Relaxed structures: V2AlN

Films of V2AlN with (11-20) faces were cut to different thicknesses. Each has the bulk's composition, and bare surfaces. Indices refer to the conventional cell of the ordered crystal (P63/mmc). The in-plane lattice was held at the bulk's, and all atoms relaxed.

V2AlN (P63/mmc), relaxed in r2SCAN+D3(BJ):
{"group": "P6_3/mmc", "cell": {"a": 2.823, "c": 13.101}, "sites": [["Al", "2c", "1/3", "2/3", 0.25], ["N", "2a", 0, 0, 0], ["V", "4f", "1/3", "2/3", 0.5868]]}

The (11-20) surface of V2AlN (P63/mmc), 4.3 Å film, relaxed in r2SCAN:
24
Lattice="13.1324 0 0 0 4.927 0 0 0 15.8471" pbc="T T F"
N 0 2.463 6.442
N 6.566 2.463 6.442
Al 9.849 0.625 6.563
Al 3.283 4.302 6.563
V 1.157 1.046 6.742
V 5.41 1.046 6.742
V 7.723 3.881 6.742
V 11.976 3.881 6.742
N 0 0 7.924
N 6.566 0 7.924
V 7.71 1.63 7.924
V 11.988 1.63 7.924
Al 3.283 1.893 7.924
Al 9.849 3.034 7.924
V 1.144 3.297 7.924
V 5.422 3.297 7.924
V 1.157 1.046 9.105
V 5.41 1.046 9.105
V 7.723 3.881 9.105
V 11.976 3.881 9.105
Al 9.849 0.625 9.284
Al 3.283 4.302 9.284
N 0 2.463 9.405
N 6.566 2.463 9.405

The (11-20) surface of V2AlN (P63/mmc), 4.3 Å film, relaxed in PBEsol:
24
Lattice="12.9948 0 0 0 4.9313 0 0 0 15.8471" pbc="T T F"
N 0 2.466 6.445
N 6.497 2.466 6.445
Al 9.746 0.664 6.555
Al 3.249 4.267 6.555
V 1.118 1.025 6.722
V 5.38 1.025 6.722
V 7.615 3.906 6.722
V 11.877 3.906 6.722
N 0 0 7.924
N 6.497 0 7.924
V 7.609 1.625 7.924
V 11.883 1.625 7.924
Al 3.249 1.861 7.924
Al 9.746 3.07 7.924
V 1.111 3.306 7.924
V 5.386 3.306 7.924
V 1.118 1.025 9.125
V 5.38 1.025 9.125
V 7.615 3.906 9.125
V 11.877 3.906 9.125
Al 9.746 0.664 9.292
Al 3.249 4.267 9.292
N 0 2.466 9.402
N 6.497 2.466 9.402

The (11-20) surface of V2AlN (P63/mmc), 4.3 Å film, relaxed in r2SCAN+D3(BJ):
24
Lattice="13.1016 0 0 0 4.8896 0 0 0 15.8471" pbc="T T F"
N 0 2.445 6.435
N 6.551 2.445 6.435
Al 9.826 0.639 6.562
Al 3.275 4.25 6.562
V 1.16 1.034 6.737
V 5.391 1.034 6.737
V 7.711 3.856 6.737
V 11.942 3.856 6.737
N 0 0 7.924
N 6.551 0 7.924
V 7.694 1.622 7.924
V 11.958 1.622 7.924
Al 3.275 1.866 7.924
Al 9.826 3.024 7.924
V 1.143 3.267 7.924
V 5.407 3.267 7.924
V 1.16 1.034 9.11
V 5.391 1.034 9.11
V 7.711 3.856 9.11
V 11.942 3.856 9.11
Al 9.826 0.639 9.285
Al 3.275 4.25 9.285
N 0 2.445 9.412
N 6.551 2.445 9.412

The (11-20) surface of V2AlN (P63/mmc), 5.7 Å film, relaxed in r2SCAN:
32
Lattice="13.1324 0 0 0 4.927 0 0 0 17.2707" pbc="T T F"
N 0 2.463 6.381
N 6.566 2.463 6.381
Al 9.849 0.706 6.591
Al 3.283 4.221 6.591
V 1.109 1.002 6.654
V 5.457 1.002 6.654
V 7.675 3.925 6.654
V 12.023 3.925 6.654
N 0 0 7.885
N 6.566 0 7.885
V 7.66 1.66 7.874
V 12.038 1.66 7.874
Al 3.283 1.76 7.901
Al 9.849 3.167 7.901
V 1.094 3.267 7.874
V 5.472 3.267 7.874
Al 9.849 0.703 9.37
V 1.094 0.804 9.397
V 5.472 0.804 9.397
N 0 2.463 9.386
N 6.566 2.463 9.386
V 7.66 4.123 9.397
V 12.038 4.123 9.397
Al 3.283 4.224 9.37
V 7.675 1.461 10.617
V 12.023 1.461 10.617
V 1.109 3.466 10.617
V 5.457 3.466 10.617
Al 3.283 1.757 10.679
Al 9.849 3.17 10.679
N 0 0 10.89
N 6.566 0 10.89

The (11-20) surface of V2AlN (P63/mmc), 5.7 Å film, relaxed in PBEsol:
32
Lattice="12.9948 0 0 0 4.9313 0 0 0 17.2707" pbc="T T F"
N 0 2.466 6.389
N 6.497 2.466 6.389
Al 9.746 0.728 6.583
V 1.074 0.982 6.636
V 5.424 0.982 6.636
V 7.571 3.95 6.636
V 11.921 3.95 6.636
Al 3.249 4.204 6.583
N 0 0 7.896
N 6.497 0 7.896
Al 3.249 1.743 7.893
V 7.567 1.655 7.882
V 11.925 1.655 7.882
Al 9.746 3.188 7.893
V 1.07 3.276 7.882
V 5.427 3.276 7.882
Al 9.746 0.722 9.377
V 1.07 0.81 9.389
V 5.427 0.81 9.389
N 0 2.466 9.375
N 6.497 2.466 9.375
V 7.567 4.121 9.389
V 11.925 4.121 9.389
Al 3.249 4.209 9.377
V 7.571 1.484 10.635
V 11.921 1.484 10.635
V 1.074 3.447 10.635
V 5.424 3.447 10.635
Al 3.249 1.738 10.688
Al 9.746 3.193 10.688
N 0 0 10.882
N 6.497 0 10.882

The (11-20) surface of V2AlN (P63/mmc), 5.7 Å film, relaxed in r2SCAN+D3(BJ):
32
Lattice="13.1016 0 0 0 4.8896 0 0 0 17.2707" pbc="T T F"
N 0 2.445 6.376
N 6.551 2.445 6.376
Al 9.826 0.722 6.583
Al 3.275 4.167 6.583
V 1.116 0.992 6.652
V 5.434 0.992 6.652
V 7.667 3.898 6.652
V 11.985 3.898 6.652
N 0 0 7.883
N 6.551 0 7.883
V 7.646 1.649 7.872
V 12.007 1.649 7.872
Al 3.275 1.735 7.912
V 1.095 3.241 7.872
V 5.456 3.241 7.872
Al 9.826 3.155 7.912
Al 9.826 0.71 9.358
V 1.095 0.796 9.398
V 5.456 0.796 9.398
N 0 2.445 9.387
N 6.551 2.445 9.387
V 7.646 4.093 9.398
V 12.007 4.093 9.398
Al 3.275 4.179 9.358
V 7.667 1.453 10.619
V 11.985 1.453 10.619
V 1.116 3.437 10.619
V 5.434 3.437 10.619
Al 3.275 1.722 10.688
Al 9.826 3.167 10.688
N 0 0 10.895
N 6.551 0 10.895

The (11-20) surface of V2AlN (P63/mmc), 7.1 Å film, relaxed in r2SCAN:
40
Lattice="13.1324 0 0 0 4.927 0 0 0 18.6942" pbc="T T F"
N 0 2.463 6.378
N 6.566 2.463 6.378
Al 9.849 0.708 6.6
Al 3.283 4.219 6.6
V 1.145 1.035 6.687
V 5.421 1.035 6.687
V 7.711 3.892 6.687
V 11.988 3.892 6.687
N 0 0 7.865
N 6.566 0 7.865
V 7.664 1.65 7.869
V 12.034 1.65 7.869
Al 3.283 1.762 7.931
Al 9.849 3.165 7.931
V 1.098 3.277 7.869
V 5.468 3.277 7.869
V 1.11 0.835 9.347
V 5.456 0.835 9.347
Al 9.849 0.756 9.347
N 0 2.463 9.347
N 6.566 2.463 9.347
V 7.676 4.092 9.347
V 12.022 4.092 9.347
Al 3.283 4.171 9.347
N 0 0 10.829
N 6.566 0 10.829
V 7.664 1.65 10.825
V 12.034 1.65 10.825
Al 3.283 1.762 10.764
Al 9.849 3.165 10.764
V 1.098 3.277 10.825
V 5.468 3.277 10.825
V 1.145 1.035 12.007
V 5.421 1.035 12.007
V 7.711 3.892 12.007
V 11.988 3.892 12.007
Al 9.849 0.708 12.095
Al 3.283 4.219 12.095
N 0 2.463 12.316
N 6.566 2.463 12.316

The (11-20) surface of V2AlN (P63/mmc), 7.1 Å film, relaxed in PBEsol:
40
Lattice="12.9948 0 0 0 4.9313 0 0 0 18.6942" pbc="T T F"
N 0 2.466 6.377
N 6.497 2.466 6.377
Al 9.746 0.732 6.582
Al 3.249 4.199 6.582
V 1.097 1.008 6.658
V 5.4 1.008 6.658
V 7.594 3.923 6.658
V 11.898 3.923 6.658
N 0 0 7.88
N 6.497 0 7.88
Al 3.249 1.741 7.912
V 7.566 1.651 7.876
V 11.926 1.651 7.876
Al 9.746 3.19 7.912
V 1.069 3.28 7.876
V 5.428 3.28 7.876
V 1.084 0.826 9.347
V 5.414 0.826 9.347
Al 9.746 0.78 9.347
N 0 2.466 9.347
N 6.497 2.466 9.347
V 7.581 4.105 9.347
V 11.911 4.105 9.347
Al 3.249 4.151 9.347
N 0 0 10.815
N 6.497 0 10.815
Al 3.249 1.741 10.782
V 7.566 1.651 10.818
V 11.926 1.651 10.818
Al 9.746 3.19 10.782
V 1.069 3.28 10.818
V 5.428 3.28 10.818
V 1.097 1.008 12.036
V 5.4 1.008 12.036
V 7.594 3.923 12.036
V 11.898 3.923 12.036
Al 9.746 0.732 12.112
Al 3.249 4.199 12.112
N 0 2.466 12.318
N 6.497 2.466 12.318

The (11-20) surface of V2AlN (P63/mmc), 7.1 Å film, relaxed in r2SCAN+D3(BJ):
40
Lattice="13.1016 0 0 0 4.8896 0 0 0 18.6942" pbc="T T F"
N 0 2.445 6.379
N 6.551 2.445 6.379
Al 9.826 0.724 6.597
Al 3.275 4.166 6.597
V 1.151 1.022 6.686
V 5.4 1.022 6.686
V 7.702 3.867 6.686
V 11.95 3.867 6.686
N 0 0 7.865
N 6.551 0 7.865
V 7.652 1.64 7.873
V 12 1.64 7.873
Al 3.275 1.736 7.94
V 1.102 3.25 7.873
V 5.449 3.25 7.873
Al 9.826 3.154 7.94
V 1.113 0.826 9.347
V 5.438 0.826 9.347
Al 9.826 0.758 9.347
N 0 2.445 9.347
N 6.551 2.445 9.347
Al 3.275 4.132 9.347
V 7.663 4.064 9.347
V 11.989 4.064 9.347
N 0 0 10.829
N 6.551 0 10.829
V 7.652 1.64 10.821
V 12 1.64 10.821
Al 3.275 1.736 10.755
V 1.102 3.25 10.821
V 5.449 3.25 10.821
Al 9.826 3.154 10.755
V 1.151 1.022 12.008
V 5.4 1.022 12.008
V 7.702 3.867 12.008
V 11.95 3.867 12.008
Al 9.826 0.724 12.097
Al 3.275 4.166 12.097
N 0 2.445 12.315
N 6.551 2.445 12.315
